Relaxed structures: amorphous Hf67Si33 oxide

A learned potential made each cell by melting and quenching, and DFT then relaxed it at 0 K.

A cell of the glass, with its volume free (Hf22O66Si11), relaxed in r2SCAN+rVV10:
99
Lattice="10.6836 0 0 0 10.6836 0 0 0 10.6836" pbc="T T T"
Si 3.628 3.193 0.1
O 10.585 7.196 0.125
Hf 9.758 9.179 0.152
O 8.65 0.42 0.336
Hf 9.314 4.721 0.294
Hf 6.145 5.466 0.565
O 4.796 4.073 0.769
O 5.104 7.161 0.757
O 2.366 3.16 1.183
O 0.403 10.468 1.278
Hf 2.238 9.575 1.415
Hf 7.562 1.631 1.539
O 8.091 6.077 1.513
O 2.599 7.616 1.493
O 8.44 3.524 1.705
O 0.04 4.7 1.678
O 3.099 0.85 2.14
O 9.099 8.906 2.069
O 5.857 0.791 2.238
Hf 1.544 5.9 2.321
Si 2.343 2.263 2.539
O 3.536 5.613 2.705
Hf 4.557 7.458 2.719
O 6.378 8.425 2.718
O 4.001 9.419 2.695
O 6.152 5.494 2.813
Si 4.508 0.281 2.914
O 9.034 1.591 3.058
O 0.869 1.922 3.11
Si 7.777 5.825 3.113
Hf 10.177 10.631 3.061
Hf 9.953 3.49 3.209
Si 7.887 8.601 3.172
O 0.656 7.176 3.36
O 1.238 9.507 3.373
O 3.206 2.984 3.71
O 1.124 4.542 3.819
O 8.588 4.75 3.964
O 8.173 7.19 3.994
O 8.271 9.929 4.023
Hf 4.592 4.557 4.12
O 4.338 0.691 4.439
Si 1.292 8.252 4.499
O 2.816 7.545 4.608
O 5.843 3.222 4.78
O 5.03 6.551 4.758
O 10.371 0.289 5.132
O 10.356 3.299 5.323
Hf 1.748 3.392 5.339
O 0.106 7.935 5.574
O 2.038 9.628 5.637
O 3.312 4.644 5.685
Si 4.049 7.447 5.721
O 8.141 2.255 5.833
Hf 8.339 0.159 5.885
O 4.738 8.874 5.905
O 2.011 1.414 5.983
Si 0.999 0.13 6.052
O 6.375 0.313 6.189
Hf 3.901 10.622 6.178
Hf 6.091 2.354 6.521
Si 9.195 3.347 6.473
Hf 9.252 7.089 6.522
O 8.406 8.892 6.488
O 8.682 4.903 6.765
O 3.666 6.874 7.179
O 1.591 4.024 7.313
O 5.206 4.207 7.276
O 4.518 1.384 7.512
O 7.341 7.006 7.545
O 0.452 10.502 7.527
O 9.923 2.629 7.744
Hf 3.424 4.968 7.772
O 8.553 0.208 7.892
O 7.292 3.07 8.025
Hf 6.84 5.165 8.054
O 10.413 7.056 8.113
O 2.951 10.145 8.148
Hf 7.232 9.172 8.224
O 5.262 8.811 8.715
Si 1.472 10.48 8.785
Hf 0.775 3.114 8.999
O 6.548 0.259 9.216
Hf 4.598 0.238 9.31
Hf 8.247 1.69 9.27
O 5.129 5.86 9.275
O 2.231 6.698 9.31
O 1.484 1.293 9.405
Si 0.587 6.634 9.419
O 2.897 3.84 9.476
O 0.249 5.023 9.615
Hf 4.04 7.658 9.733
O 8.284 8.601 9.719
O 0.952 9.372 9.844
O 7.631 5.198 9.871
O 9.767 2.881 10.186
O 4.165 1.73 10.472
O 6.992 2.497 10.602
O 3.652 9.551 10.615

A cell of the glass, with its volume free (Hf22O66Si11), relaxed in r2SCAN+rVV10:
99
Lattice="10.8007 0 0 0 10.8007 0 0 0 10.8007" pbc="T T T"
O 3.625 6.985 0.045
O 8.922 7.711 0.004
O 8.269 1.004 0.114
O 0.145 2.223 0.076
Si 4.94 7.867 0.147
Hf 8.78 9.639 0.214
Si 0.864 0.816 0.254
Hf 9.106 3.057 0.302
Hf 3.058 5.114 0.256
O 4.458 9.414 0.286
O 4.282 1.083 0.447
O 10 4.782 0.448
O 7.157 4.529 0.634
O 0.825 7.594 0.581
Hf 6.265 0.814 0.903
O 5.871 7.429 1.468
O 7.236 9.811 1.482
O 2.195 3.772 1.58
O 4.576 4.926 1.636
O 1.447 0.931 1.782
Hf 3.328 10.709 1.813
Si 1.623 7.664 1.969
O 2.644 8.903 2.089
O 6.999 2.226 2.183
O 2.362 6.221 2.2
O 9.554 2.591 2.328
Hf 6.409 5.519 2.326
O 5.211 10.701 2.6
Hf 0.84 2.795 2.723
O 8.265 5.595 3.131
Hf 6.179 8.913 3.084
Si 8.22 2.221 3.23
O 0.58 7.897 3.2
Hf 3.406 4.878 3.331
O 3.02 0.527 3.785
O 5.435 4.375 3.858
O 6.022 6.941 3.919
O 8.45 0.921 4.067
O 2.154 3.608 4.142
O 10.496 4.325 4.069
O 7.703 9.126 4.203
Si 8.953 4.797 4.333
O 7.973 3.407 4.38
O 0.573 1.728 4.461
Si 4.354 0.206 4.697
Si 0.563 8.41 4.72
O 4.844 9.421 4.696
O 3.712 6.19 4.837
O 10.601 9.884 4.804
O 5.452 1.364 4.854
Si 5.275 6.364 5.256
O 1.983 8.922 5.38
Hf 8.642 10.304 5.408
Hf 5.923 3.16 5.538
Hf 1.449 0.32 5.59
O 10.707 7.276 5.604
Hf 0.764 3.552 5.745
O 8.807 5.365 5.869
O 3.46 0.044 6.12
O 5.979 5.231 6.232
O 4.2 3.312 6.442
O 5.317 7.525 6.443
O 9.942 2.933 6.592
Hf 3.724 8.796 6.569
O 1.925 2.123 6.716
O 8.685 8.797 6.736
O 1.291 5.104 6.889
O 7.434 0.111 6.996
O 7.08 2.69 7.142
Hf 9.474 7.027 7.119
O 0.46 10.665 7.316
Si 3.26 2.629 7.548
Hf 8.63 4.004 7.563
O 7.456 7.055 7.829
O 5.087 9.655 7.767
O 3.532 6.296 7.854
Hf 7.032 9.047 8.021
Si 2.262 5.313 8.156
Hf 5.624 6.128 8.181
O 4.009 1.513 8.383
O 2.72 9.225 8.356
O 9.628 5.5 8.507
O 2.778 3.795 8.595
O 10.723 7.873 8.574
Hf 7.529 1.227 8.746
O 6.971 4.706 8.806
Hf 0.844 9.607 8.863
O 8.902 2.727 9.11
O 8.478 9.97 9.107
Hf 4.115 10.641 9.359
O 1.564 5.669 9.603
O 5.802 7.721 9.553
O 6.175 10.794 9.663
O 4.834 4.827 9.888
O 2.057 0.232 10.096
O 6.34 2.474 10.103
Si 6.261 4.078 10.137
Hf 10.384 6.446 10.253
O 10.691 10.314 10.775
